Relaxed crystal structures

Ba2B6O9(OH)4 (P21), relaxed in r2SCAN:
{"group": "P2_1", "cell": {"a": 6.837, "b": 8.72, "c": 8.475, "beta": 100.68}, "sites": [["Ba", "2a", 0.1952, 0, 0.2823], ["Ba", "2a", 0.2458, 0.1396, 0.7639], ["H", "2a", 0.184, 0.8016, 0.605], ["H", "2a", 0.3229, 0.5477, 0.7381], ["H", "2a", 0.3787, 0.8386, 0.0063], ["H", "2a", 0.4415, 0.2692, 0.2095], ["B", "2a", 0.072, 0.3544, 0.0574], ["B", "2a", 0.0955, 0.3639, 0.3667], ["B", "2a", 0.1403, 0.6344, 0.0527], ["B", "2a", 0.355, 0.5699, 0.4088], ["B", "2a", 0.367, 0.4629, 0.9636], ["B", "2a", 0.4576, 0.2936, 0.4526], ["O", "2a", 0.0083, 0.5159, 0.0344], ["O", "2a", 0.0376, 0.2944, 0.2075], ["O", "2a", 0.0632, 0.7748, 0.0794], ["O", "2a", 0.0825, 0.8737, 0.5574], ["O", "2a", 0.1619, 0.5274, 0.3615], ["O", "2a", 0.2507, 0.2706, 0.4657], ["O", "2a", 0.2671, 0.4649, 0.7924], ["O", "2a", 0.2802, 0.337, 0.039], ["O", "2a", 0.3351, 0.6137, 0.0411], ["O", "2a", 0.4086, 0.7232, 0.4079], ["O", "2a", 0.4171, 0.9458, 0.0172], ["O", "2a", 0.488, 0.721, 0.6908], ["O", "2a", 0.4974, 0.9621, 0.5482]]}

Ba(H2O2)2(O2) (C2/c), relaxed in r2SCAN:
{"group": "C2/c", "cell": {"a": 6.708, "b": 7.986, "c": 8.209, "beta": 108.4}, "sites": [["Ba", "4e", 0, 0.0656, 0.25], ["O", "8f", 0.0257, 0.5148, 0.1696], ["O", "8f", 0.1447, 0.2143, -0.0176], ["O", "8f", 0.2483, 0.8117, 0.0661], ["H", "8f", -0.0932, 0.4167, 0.103], ["H", "8f", -0.0595, 0.6868, 0.0786]]}

BaO4H2 (Pccn), relaxed in r2SCAN:
{"group": "Pccn", "cell": {"a": 4.292, "b": 7.387, "c": 10.573}, "sites": [["Ba", "4c", 0.25, 0.25, 0.0341], ["O", "8e", 0.0489, 0.5666, 0.1457], ["O", "8e", 0.238, 0.542, 0.8645], ["H", "8e", 0.175, 0.5467, 0.272]]}

BaReH9 (P63/mmc), relaxed in r2SCAN:
{"group": "P6_3/mmc", "cell": {"a": 5.202, "c": 9.664}, "sites": [["Ba", "2a", 0, 0, 0], ["Re", "2c", "1/3", "2/3", 0.25], ["H", "6h", 0.1493, 0.2986, 0.25], ["H", "12k", 0.4672, 0.9344, 0.1262]]}

BaB3O5(OH) (P21), relaxed in r2SCAN:
{"group": "P2_1", "cell": {"a": 6.836, "b": 5.843, "c": 7.188, "beta": 117.14}, "sites": [["Ba", "2a", 0.3, 0.14, 0.6498], ["B", "2a", 0.1899, 0.0465, 0.1429], ["B", "2a", -0.2006, 0.0405, 0.0527], ["B", "2a", -0.0794, 0.0372, -0.2274], ["O", "2a", 0.4013, 0.0591, 0.2954], ["O", "2a", -0.3647, 0.0272, 0.098], ["O", "2a", -0.1132, 0.0156, -0.4203], ["O", "2a", 0.0252, 0.0362, 0.2027], ["O", "2a", -0.2403, 0.0522, -0.1583], ["O", "2a", 0.1409, 0.0469, -0.0639], ["H", "2a", 0.5061, 0.0724, 0.2328]]}

BaB2O2(OH)2 (C2/m), relaxed in r2SCAN:
{"group": "I2/m", "cell": {"a": 5.702, "b": 5.782, "c": 6.762, "beta": 83.96}, "sites": [["Ba", "2c", 0.5, 0.5, 0], ["B", "4i", 0.1537, 0, -0.0039], ["O", "4i", 0.2707, 0, 0.1574], ["O", "4i", 0.2814, 0, -0.1938], ["H", "4i", 0.4568, 0, -0.1825]]}

BaBO2(OH) (P21/c), relaxed in r2SCAN:
{"group": "P2_1/a", "cell": {"a": 13.071, "b": 5.575, "c": 4.103, "beta": 101.81}, "sites": [["Ba", "4e", 0.1503, 0.0488, 0.2822], ["B", "4e", 0.1136, 0.5715, -0.1106], ["O", "4e", 0.1953, 0.569, 0.1541], ["O", "4e", 0.0803, 0.3418, -0.2417], ["O", "4e", 0.066, 0.7724, -0.2588], ["H", "4e", -0.0171, 0.6729, -0.573]]}

BaHBO2 (P21/c), relaxed in r2SCAN:
{"group": "P2_1/a", "cell": {"a": 12.726, "b": 5.393, "c": 4.138, "beta": 98.41}, "sites": [["Ba", "4e", 0.1404, 0.1182, 0.3121], ["B", "4e", 0.1163, 0.6322, -0.0804], ["O", "4e", 0.1966, 0.6159, 0.1709], ["O", "4e", 0.0721, 0.8413, -0.2166], ["H", "4e", 0.0778, 0.4325, -0.1992]]}

BaHAsO3 (P21/m), relaxed in r2SCAN:
{"group": "P2_1/m", "cell": {"a": 4.706, "b": 5.886, "c": 6.7, "beta": 104.06}, "sites": [["Ba", "2e", 0.1684, 0.25, 0.2991], ["H", "2e", 0.8204, 0.25, 0.6922], ["As", "2e", 0.4036, 0.25, 0.8332], ["O", "2e", 0.8108, 0.25, 0.8353], ["O", "4f", 0.3031, 0.0217, 0.6679]]}

Ba[BO(OH)2]2 (C2/m), relaxed in r2SCAN:
{"group": "C2/m", "cell": {"a": 6.867, "b": 6.777, "c": 6.409, "beta": 107.38}, "sites": [["Ba", "2a", 0, 0, 0], ["B", "4i", 0.7566, 0, 0.3637], ["O", "4i", 0.7549, 0, 0.5713], ["O", "8j", 0.7623, 0.1706, 0.2434], ["H", "8j", 0.7744, 0.2936, 0.3365]]}
